Relaxed structures: Pnma CaSc2O4(001) on F-43m GaN(110)

1 cell of CaSc2O4(001) on 2 of GaN(110), with [010] along [1-10]; the film is strained by +1.3% and −4.5% in the plane and +1.0% along its normal. The learned potential PET-MAD placed the film on the substrate, for up to three pairs of terminations. DFT then relaxed up to 6 Å on each side of the interface, with the rest of the substrate held and the rest of the film rigid, and the same atoms of each slab alone.

The interface (8 Ca, 24 Ga, 24 N, 32 O and 16 Sc atoms), relaxed in r2SCAN+rVV10:
104
Lattice="3.1795 0 0 0 8.993 0 0 0 53.76" pbc="T T F"
N 0.003 3.362 6.684
N 0.003 7.858 6.684
Ga 1.592 2.466 6.912
Ga 1.592 6.962 6.912
Ga 0.002 0.015 8.242
Ga 0.002 4.512 8.242
N 1.591 1.116 8.282
N 1.591 5.612 8.282
Ga 1.591 2.258 9.893
N 0.001 3.382 9.866
Ga 1.591 6.754 9.893
N 0.001 7.878 9.866
Ga 0 0 11.459
N 1.59 1.124 11.459
Ga 0 4.497 11.459
N 1.59 5.621 11.459
Ga 1.59 2.248 13.049
N 0 3.372 13.049
Ga 1.59 6.745 13.049
N 0 7.869 13.049
Ga 0 0 14.639
N 1.59 1.124 14.639
Ga 0 4.497 14.639
N 1.59 5.621 14.639
Ga 1.59 2.248 16.229
N 0 3.372 16.229
Ga 1.59 6.745 16.229
N 0 7.869 16.229
Ga 0 0 17.818
N 1.59 1.124 17.818
Ga 0 4.497 17.818
N 1.59 5.621 17.818
Ga 1.587 2.244 19.4
N 0 3.375 19.403
Ga 1.593 6.748 19.412
N 0.001 7.861 19.404
N 1.573 1.091 20.962
Ga 0.021 4.538 20.962
N 1.61 5.656 21.022
Ga 3.162 8.961 21.001
Ga 1.629 2.267 22.507
N 0.019 3.37 22.502
N 3.173 7.849 22.647
Ga 1.56 6.721 22.694
Ga 0.226 0.171 24.043
Ga 2.958 4.48 24.032
N 1.815 1.237 24.077
N 1.376 5.521 24.222
O 2.807 3.705 25.903
O 0.772 8.688 25.884
Ca 1.144 2.028 26.196
Sc 1.139 5.19 26.432
O 2.705 6.271 26.867
Sc 2.42 8.181 27.033
O 2.564 1.345 28
O 0.954 7.776 28.503
O 1.06 4.573 28.55
Sc 2.624 3.457 29.281
Sc 0.969 0.579 29.411
Ca 2.567 6.535 29.684
O 1.013 2.432 30.21
O 2.568 0.009 30.53
O 2.589 4.431 31.214
O 1 6.898 31.666
Ca 2.59 2.078 31.904
Sc 1 4.977 32.42
Sc 2.589 8.091 32.414
O 1 0.483 32.77
O 1 3.14 33.428
O 2.588 5.461 33.847
O 2.589 8.117 34.508
Sc 0.999 0.509 34.863
Sc 2.588 3.623 34.856
Ca 0.999 6.522 35.37
O 2.589 1.703 35.608
O 0.999 4.171 36.059
O 1 8.667 36.823
O 2.589 6.198 37.274
Ca 1 2.024 37.512
Sc 1 5.004 38.019
Sc 2.59 8.118 38.026
O 2.59 3.619 38.375
O 2.59 0.963 39.034
O 1.002 7.635 39.455
O 1.001 4.979 40.111
Sc 1.001 0.479 40.463
Sc 2.59 3.595 40.468
Ca 2.59 6.573 40.978
O 1.001 2.401 41.215
O 2.59 8.927 41.667
O 2.59 4.434 42.394
O 1.001 6.923 42.84
Ca 2.59 2.126 43.117
Sc 1 4.976 43.594
Sc 2.59 8.081 43.622
O 1 0.497 43.924
O 1 3.159 44.637
O 2.591 5.658 44.9
Sc 1.001 0.913 45.904
O 2.59 8.292 45.867
Sc 2.593 3.814 46.21
Ca 1.002 6.659 46.298
O 2.589 1.842 46.65
O 1.002 4.632 47.09

The strained slab of Pnma CaSc2O4(001) alone (8 Ca, 32 O and 16 Sc atoms), relaxed in r2SCAN+rVV10:
56
Lattice="3.1795 0 0 0 8.993 0 0 0 34.56" pbc="T T F"
O 1.003 0.127 6.629
O 2.593 6.328 7.074
Ca 1.003 2.142 7.42
Sc 2.593 8.303 7.518
Sc 1.003 5.389 7.811
O 2.593 3.781 7.868
O 2.593 1.142 8.811
O 1.003 7.655 9.084
O 1.003 5.003 9.798
Sc 1.003 0.474 10.127
Sc 2.593 3.592 10.103
Ca 2.592 6.619 10.612
O 1.003 2.428 10.864
O 2.592 8.937 11.325
O 2.592 4.43 12.056
O 1.002 6.897 12.508
Ca 2.592 2.078 12.746
Sc 1.002 4.977 13.262
Sc 2.592 8.091 13.256
O 1.002 0.483 13.611
O 1.002 3.139 14.27
O 2.59 5.461 14.689
O 2.592 8.117 15.35
Sc 1.002 0.508 15.704
Sc 2.591 3.623 15.698
Ca 1.002 6.522 16.211
O 2.591 1.702 16.45
O 1.002 4.17 16.901
O 1.003 8.667 17.665
O 2.592 6.198 18.116
Ca 1.003 2.024 18.354
Sc 1.002 5.004 18.861
Sc 2.592 8.118 18.868
O 2.592 3.618 19.217
O 2.592 0.962 19.875
O 1.004 7.635 20.297
O 1.003 4.979 20.953
Sc 1.003 0.479 21.304
Sc 2.592 3.595 21.309
Ca 2.592 6.573 21.819
O 1.003 2.4 22.056
O 2.593 8.926 22.509
O 2.593 4.434 23.236
O 1.003 6.922 23.682
Ca 2.592 2.125 23.959
Sc 1.002 4.975 24.436
Sc 2.593 8.08 24.464
O 1.002 0.497 24.766
O 1.002 3.158 25.479
O 2.593 5.658 25.741
Sc 1.003 0.912 26.745
O 2.593 8.291 26.708
Sc 2.595 3.813 27.052
Ca 1.004 6.658 27.14
O 2.592 1.842 27.491
O 1.004 4.632 27.932
